Relaxed structures from a DFT study of ZnEt2 adsorbed on bare α-MoO3(010)

They can include metastable forms and reference structures, such as a clean host or a free molecule. Learned potentials proposed many of the starting structures, and made any amorphous part.

A slab (C4H10Mo18O54Zn), relaxed in r2SCAN+rVV10 with the first 27 atoms held:
87
Lattice="11.0355 0 0 0 11.7096 0 0 0 30" pbc="T T F"
O 2.753 3.767 5
O 6.432 3.767 5
O 10.111 3.767 5
O 2.753 7.671 5
O 6.432 7.671 5
O 10.111 7.671 5
O 2.753 11.574 5
O 6.432 11.574 5
O 10.111 11.574 5
Mo 2.754 3.602 6.657
Mo 6.432 3.602 6.657
Mo 10.111 3.602 6.657
Mo 2.754 7.505 6.657
Mo 6.432 7.505 6.657
Mo 10.111 7.505 6.657
Mo 2.754 11.409 6.657
Mo 6.432 11.409 6.657
Mo 10.111 11.409 6.657
O 2.754 1.868 6.876
O 6.432 1.868 6.876
O 10.111 1.868 6.876
O 2.754 5.771 6.876
O 6.432 5.771 6.876
O 10.111 5.771 6.876
O 2.754 9.674 6.876
O 6.432 9.674 6.876
O 10.111 9.674 6.876
O 0.915 3.901 7.21
O 4.591 3.895 7.191
O 8.274 3.894 7.191
O 0.915 7.8 7.198
O 4.592 7.802 7.19
O 8.273 7.801 7.19
O 0.915 11.704 7.206
O 4.59 11.706 7.192
O 8.274 11.706 7.192
O 6.432 0.008 9.004
O 2.75 3.902 9.027
O 6.432 3.906 9.016
O 10.115 3.902 9.027
O 2.747 7.811 9.027
O 6.432 7.804 9.024
O 10.118 7.811 9.027
O 2.751 11.707 9.033
O 10.114 11.706 9.034
O 0.915 2.014 9.333
O 4.587 5.926 9.331
O 8.278 5.926 9.331
O 4.595 9.825 9.338
O 8.27 9.825 9.338
O 4.586 2.024 9.375
O 8.279 2.023 9.374
O 0.914 5.921 9.39
O 0.915 9.841 9.377
Mo 0.915 0.276 9.556
Mo 4.599 0.272 9.565
Mo 8.266 0.272 9.564
Mo 0.915 4.18 9.555
Mo 4.597 4.184 9.563
Mo 8.268 4.184 9.562
Mo 0.915 8.094 9.577
Mo 4.593 8.082 9.565
Mo 8.272 8.082 9.564
O 4.638 0.088 11.222
O 8.226 0.089 11.222
O 0.918 0.177 11.249
O 0.917 3.952 11.225
O 4.616 4.053 11.227
O 8.248 4.053 11.226
O 0.914 7.929 11.236
O 4.591 7.929 11.225
O 8.274 7.928 11.224
H 3.277 2.13 12.082
H 9.61 2.132 12.061
Zn 0.922 1.887 12.799
C 2.864 2.024 13.089
C 10.013 2.019 13.072
H 9.699 1.047 13.458
H 3.176 1.054 13.485
H 2.909 4.141 13.582
H 9.957 4.133 13.577
C 3.246 3.183 13.985
C 9.619 3.172 13.971
H 8.528 3.238 14.061
H 4.337 3.253 14.084
H 2.838 3.076 14.992
H 10.019 3.061 14.98

A slab (C4H10Mo18O54Zn), relaxed in r2SCAN+rVV10 with the first 27 atoms held:
87
Lattice="11.0355 0 0 0 11.7096 0 0 0 30" pbc="T T F"
O 2.753 3.767 5
O 6.432 3.767 5
O 10.111 3.767 5
O 2.753 7.671 5
O 6.432 7.671 5
O 10.111 7.671 5
O 2.753 11.574 5
O 6.432 11.574 5
O 10.111 11.574 5
Mo 2.754 3.602 6.657
Mo 6.432 3.602 6.657
Mo 10.111 3.602 6.657
Mo 2.754 7.505 6.657
Mo 6.432 7.505 6.657
Mo 10.111 7.505 6.657
Mo 2.754 11.409 6.657
Mo 6.432 11.409 6.657
Mo 10.111 11.409 6.657
O 2.754 1.868 6.876
O 6.432 1.868 6.876
O 10.111 1.868 6.876
O 2.754 5.771 6.876
O 6.432 5.771 6.876
O 10.111 5.771 6.876
O 2.754 9.674 6.876
O 6.432 9.674 6.876
O 10.111 9.674 6.876
O 0.913 3.894 7.196
O 4.592 3.897 7.191
O 8.273 3.895 7.194
O 0.914 7.803 7.195
O 4.593 7.801 7.191
O 8.273 7.804 7.193
O 0.915 11.704 7.206
O 4.593 11.702 7.196
O 8.272 11.704 7.204
O 2.749 -0.001 9.039
O 6.438 0 9.037
O 10.11 0.001 9.019
O 2.753 3.897 9.023
O 6.43 3.902 9.017
O 10.111 3.899 9.036
O 2.758 7.809 9.017
O 6.432 7.809 9.022
O 10.111 7.809 9.029
O 4.593 2.017 9.347
O 0.912 5.926 9.331
O 4.592 5.925 9.349
O 8.27 5.932 9.319
O 0.909 2.013 9.368
O 8.269 2.02 9.358
O 0.908 9.826 9.357
O 4.594 9.833 9.351
O 8.273 9.832 9.368
Mo 0.914 0.273 9.563
Mo 4.594 0.276 9.576
Mo 8.273 0.281 9.564
Mo 0.917 4.188 9.565
Mo 4.592 4.183 9.565
Mo 8.267 4.195 9.555
Mo 0.919 8.08 9.559
Mo 4.595 8.088 9.566
Mo 8.271 8.086 9.566
O 0.883 0.098 11.238
O 4.593 0.127 11.237
O 8.303 0.127 11.241
O 0.939 4.042 11.227
O 4.596 4.02 11.224
O 8.241 4.059 11.218
O 0.941 7.9 11.218
O 4.59 7.929 11.226
O 8.263 7.905 11.225
H 10.029 2.439 12.101
H 10.144 9.506 12.178
Zn 10.114 0.128 12.997
C 10.043 2.081 13.136
C 10.188 9.893 13.2
H 1.31 9.727 13.433
H 7.901 2.259 13.475
H 10.993 2.392 13.579
H 9.262 9.597 13.703
C 8.845 2.58 13.921
H 8.821 3.676 13.947
C 0.391 9.413 13.933
H 0.421 8.318 13.981
H 8.861 2.233 14.956
H 0.426 9.783 14.96

A slab (C4H10Mo18O54Zn), relaxed in r2SCAN+rVV10 with the first 27 atoms held:
87
Lattice="11.0355 0 0 0 11.7096 0 0 0 30" pbc="T T F"
O 2.753 3.767 5
O 6.432 3.767 5
O 10.111 3.767 5
O 2.753 7.671 5
O 6.432 7.671 5
O 10.111 7.671 5
O 2.753 11.574 5
O 6.432 11.574 5
O 10.111 11.574 5
Mo 2.754 3.602 6.657
Mo 6.432 3.602 6.657
Mo 10.111 3.602 6.657
Mo 2.754 7.505 6.657
Mo 6.432 7.505 6.657
Mo 10.111 7.505 6.657
Mo 2.754 11.409 6.657
Mo 6.432 11.409 6.657
Mo 10.111 11.409 6.657
O 2.754 1.868 6.876
O 6.432 1.868 6.876
O 10.111 1.868 6.876
O 2.754 5.771 6.876
O 6.432 5.771 6.876
O 10.111 5.771 6.876
O 2.754 9.674 6.876
O 6.432 9.674 6.876
O 10.111 9.674 6.876
O 0.916 3.895 7.195
O 4.592 3.894 7.196
O 8.271 3.896 7.191
O 0.916 7.805 7.193
O 4.592 7.803 7.195
O 8.272 7.801 7.19
O 0.915 11.704 7.204
O 4.593 11.705 7.206
O 8.271 11.702 7.196
O 2.753 0.001 9.02
O 6.427 0 9.039
O 10.116 0 9.037
O 2.754 3.899 9.036
O 6.431 3.897 9.023
O 10.109 3.902 9.017
O 2.753 7.809 9.03
O 6.436 7.81 9.017
O 10.11 7.809 9.022
O 8.272 2.017 9.346
O 0.912 5.931 9.319
O 4.59 5.926 9.332
O 8.271 5.924 9.348
O 0.911 2.02 9.357
O 4.587 2.013 9.369
O 0.915 9.832 9.37
O 4.587 9.825 9.356
O 8.272 9.833 9.35
Mo 0.915 0.28 9.564
Mo 4.592 0.272 9.563
Mo 8.272 0.276 9.575
Mo 0.91 4.195 9.555
Mo 4.596 4.188 9.565
Mo 8.271 4.183 9.565
Mo 0.914 8.086 9.566
Mo 4.598 8.08 9.559
Mo 8.273 8.088 9.566
O 0.945 0.128 11.241
O 4.562 0.095 11.238
O 8.272 0.127 11.236
O 4.617 4.042 11.228
O 8.274 4.02 11.224
O 0.884 4.058 11.217
O 0.904 7.904 11.225
O 4.621 7.901 11.218
O 8.269 7.929 11.225
H 2.67 2.432 12.098
H 2.786 9.498 12.168
Zn 2.75 0.12 12.991
C 2.681 2.073 13.132
C 2.819 9.884 13.192
H 4.973 9.714 13.448
H 0.537 2.248 13.466
H 3.629 2.384 13.578
H 1.887 9.591 13.683
C 1.48 2.571 13.914
H 1.454 3.667 13.938
C 4.048 9.401 13.938
H 4.076 8.306 13.986
H 1.494 2.226 14.949
H 4.073 9.77 14.966

A slab (C4H10Mo18O54Zn), relaxed in r2SCAN+rVV10 with the first 27 atoms held:
87
Lattice="11.0355 0 0 0 11.7096 0 0 0 30" pbc="T T F"
O 2.753 3.767 5
O 6.432 3.767 5
O 10.111 3.767 5
O 2.753 7.671 5
O 6.432 7.671 5
O 10.111 7.671 5
O 2.753 11.574 5
O 6.432 11.574 5
O 10.111 11.574 5
Mo 2.754 3.602 6.657
Mo 6.432 3.602 6.657
Mo 10.111 3.602 6.657
Mo 2.754 7.505 6.657
Mo 6.432 7.505 6.657
Mo 10.111 7.505 6.657
Mo 2.754 11.409 6.657
Mo 6.432 11.409 6.657
Mo 10.111 11.409 6.657
O 2.754 1.868 6.876
O 6.432 1.868 6.876
O 10.111 1.868 6.876
O 2.754 5.771 6.876
O 6.432 5.771 6.876
O 10.111 5.771 6.876
O 2.754 9.674 6.876
O 6.432 9.674 6.876
O 10.111 9.674 6.876
O 0.921 3.872 7.19
O 4.595 3.893 7.198
O 8.264 3.864 7.211
O 0.921 7.836 7.216
O 4.594 7.792 7.184
O 8.265 7.812 7.222
O 0.91 11.694 7.208
O 4.594 11.697 7.191
O 8.275 11.684 7.223
O 10.134 3.913 8.9
O 10.131 7.831 8.856
O 2.725 0.015 9.033
O 2.736 7.809 9.034
O 6.431 0.024 9.055
O 10.139 0.037 9.057
O 2.736 3.909 9.064
O 6.421 3.927 9.095
O 0.96 5.89 9.059
O 8.252 5.87 9.134
O 6.42 7.812 9.078
O 4.57 2.013 9.382
O 4.558 5.924 9.38
O 4.566 9.809 9.363
O 8.273 2.034 9.528
O 0.924 2.077 9.52
Mo 8.304 4.051 9.533
Mo 0.886 4.176 9.489
Mo 8.299 7.868 9.499
Mo 0.887 7.98 9.477
O 8.272 9.681 9.539
Mo 4.594 0.248 9.588
Mo 8.278 0.164 9.644
Mo 0.913 0.287 9.633
Mo 4.595 4.154 9.605
Mo 4.592 8.048 9.599
O 0.925 9.727 9.59
O 0.498 7.416 11.088
O 8.732 7.426 11.135
O 4.597 0.103 11.25
O 8.722 4.383 11.183
O 0.474 4.474 11.16
O 8.325 0.037 11.298
O 0.886 0.102 11.289
O 4.59 4.032 11.271
O 4.578 7.928 11.265
Zn 10.113 5.953 11.456
H 1.305 5.788 13.328
H 9.823 6.226 13.292
H 10.677 3.719 13.375
H 0.469 8.194 13.519
H 9.068 3.967 14.06
C 10.123 4.221 14.168
C 10.349 5.724 14.156
C 0.772 6.157 14.211
C 0.943 7.664 14.347
H 1.997 7.941 14.352
H 9.794 6.194 14.976
H 10.472 3.817 15.12
H 1.23 5.65 15.066
H 0.494 8.023 15.275

A slab (C4H10Mo18O54Zn), relaxed in r2SCAN+rVV10 with the first 27 atoms held:
87
Lattice="11.0355 0 0 0 11.7096 0 0 0 30" pbc="T T F"
O 2.753 3.767 5
O 6.432 3.767 5
O 10.111 3.767 5
O 2.753 7.671 5
O 6.432 7.671 5
O 10.111 7.671 5
O 2.753 11.574 5
O 6.432 11.574 5
O 10.111 11.574 5
Mo 2.754 3.602 6.657
Mo 6.432 3.602 6.657
Mo 10.111 3.602 6.657
Mo 2.754 7.505 6.657
Mo 6.432 7.505 6.657
Mo 10.111 7.505 6.657
Mo 2.754 11.409 6.657
Mo 6.432 11.409 6.657
Mo 10.111 11.409 6.657
O 2.754 1.868 6.876
O 6.432 1.868 6.876
O 10.111 1.868 6.876
O 2.754 5.771 6.876
O 6.432 5.771 6.876
O 10.111 5.771 6.876
O 2.754 9.674 6.876
O 6.432 9.674 6.876
O 10.111 9.674 6.876
O 0.915 3.924 7.224
O 4.59 3.892 7.186
O 8.274 3.89 7.186
O 0.915 7.795 7.207
O 4.59 7.795 7.195
O 8.274 7.794 7.196
O 0.915 11.692 7.196
O 4.592 11.7 7.194
O 8.272 11.698 7.194
O 2.736 0 9.017
O 6.429 0.023 9.045
O 10.131 0.002 9.016
O 2.74 3.91 8.983
O 6.429 3.918 9.038
O 10.128 3.91 8.985
O 2.728 7.82 9.033
O 6.43 7.817 9.033
O 10.139 7.82 9.036
O 0.918 2.002 9.147
O 4.566 2.01 9.357
O 8.293 2.004 9.355
O 4.571 5.905 9.362
O 8.29 5.897 9.366
O 4.579 9.816 9.371
O 8.283 9.81 9.377
Mo 0.914 0.299 9.516
Mo 0.914 4.148 9.492
O 0.917 5.887 9.508
O 0.917 9.875 9.458
Mo 4.594 0.242 9.579
Mo 8.271 0.231 9.583
Mo 4.593 4.142 9.57
Mo 8.271 4.127 9.574
Mo 8.272 8.039 9.585
Mo 0.915 8.114 9.602
Mo 4.593 8.051 9.581
O 4.574 0.122 11.246
O 8.295 0.12 11.249
O 0.907 0.429 11.238
O 0.913 3.698 11.158
O 4.563 3.996 11.236
O 8.303 3.984 11.239
O 4.597 7.905 11.242
O 8.268 7.896 11.245
O 0.914 7.925 11.261
Zn 0.883 2.075 12.494
H 3.297 2.023 12.583
H 9.511 2.028 12.759
H 10.14 4.434 13.3
H 2.708 4.372 13.383
C 2.674 2.209 13.463
C 10.214 2.284 13.559
H 2.687 1.363 14.147
C 2.861 3.557 14.092
C 10.064 3.683 14.087
H 10.236 1.504 14.319
H 3.892 3.655 14.459
H 9.073 3.807 14.543
H 2.201 3.706 14.948
H 10.8 3.914 14.859

A slab (C4H10Mo18O54Zn), relaxed in r2SCAN+rVV10 with the first 27 atoms held:
87
Lattice="11.0355 0 0 0 11.7096 0 0 0 30" pbc="T T F"
O 2.753 3.767 5
O 6.432 3.767 5
O 10.111 3.767 5
O 2.753 7.671 5
O 6.432 7.671 5
O 10.111 7.671 5
O 2.753 11.574 5
O 6.432 11.574 5
O 10.111 11.574 5
Mo 2.754 3.602 6.657
Mo 6.432 3.602 6.657
Mo 10.111 3.602 6.657
Mo 2.754 7.505 6.657
Mo 6.432 7.505 6.657
Mo 10.111 7.505 6.657
Mo 2.754 11.409 6.657
Mo 6.432 11.409 6.657
Mo 10.111 11.409 6.657
O 2.754 1.868 6.876
O 6.432 1.868 6.876
O 10.111 1.868 6.876
O 2.754 5.771 6.876
O 6.432 5.771 6.876
O 10.111 5.771 6.876
O 2.754 9.674 6.876
O 6.432 9.674 6.876
O 10.111 9.674 6.876
O 0.914 3.895 7.196
O 4.593 3.894 7.188
O 8.272 3.888 7.201
O 0.914 7.801 7.189
O 4.593 7.802 7.19
O 8.271 7.794 7.195
O 0.919 11.707 7.211
O 4.593 11.699 7.198
O 8.267 11.699 7.22
O 10.124 0.017 8.927
O 2.75 3.908 9.018
O 6.427 3.906 9.026
O 10.12 3.911 9.008
O 2.752 7.817 9.023
O 6.422 7.824 9.033
O 10.121 7.824 9.018
O 2.737 0.006 9.058
O 6.434 0.013 9.069
O 0.923 9.833 9.347
O 8.271 9.815 9.349
O 0.927 1.999 9.352
O 4.578 2.01 9.355
O 8.271 1.97 9.371
O 0.923 5.928 9.38
O 4.585 5.919 9.361
O 8.267 5.903 9.392
O 4.58 9.837 9.367
Mo 8.291 0.2 9.527
Mo 0.896 0.254 9.515
Mo 4.594 0.261 9.593
Mo 8.274 4.132 9.571
Mo 0.913 4.177 9.559
Mo 4.594 4.17 9.571
Mo 8.274 8.034 9.582
Mo 0.911 8.076 9.572
Mo 4.592 8.079 9.576
O 8.561 0.05 11.22
O 0.637 0.093 11.208
O 0.884 3.982 11.221
O 4.598 4.013 11.233
O 8.306 3.955 11.233
O 4.591 7.93 11.238
O 8.307 7.936 11.249
O 0.882 7.952 11.24
O 4.596 0.137 11.259
Zn 10.113 0.03 12.593
H 10.248 2.453 12.717
H 9.998 9.336 12.941
H 7.795 1.937 13.169
H 1.437 9.907 13.161
C 9.922 1.827 13.553
C 10.372 10.057 13.676
C 8.504 2.038 13.992
C 0.787 9.878 14.036
H 10.664 1.803 14.349
H 8.385 3.06 14.377
H 0.938 8.896 14.502
H 9.695 10.129 14.525
H 1.13 10.63 14.748
H 8.212 1.356 14.792

The free adsorbate (C4H10Zn), relaxed in r2SCAN+rVV10:
15
C4H10Zn
Zn -0.022 -0.708 -0.284
C 2.569 0.529 0.246
C 1.907 -0.726 -0.339
H 3.661 0.475 0.197
H 2.27 1.433 -0.289
H 2.303 0.677 1.295
H 2.259 -1.616 0.194
H 2.223 -0.864 -1.379
C -2.532 0.689 0.24
C -1.95 -0.656 -0.213
H -2.239 1.504 -0.426
H -3.625 0.673 0.264
H -2.194 0.961 1.242
H -2.292 -1.454 0.455
H -2.339 -0.917 -1.204
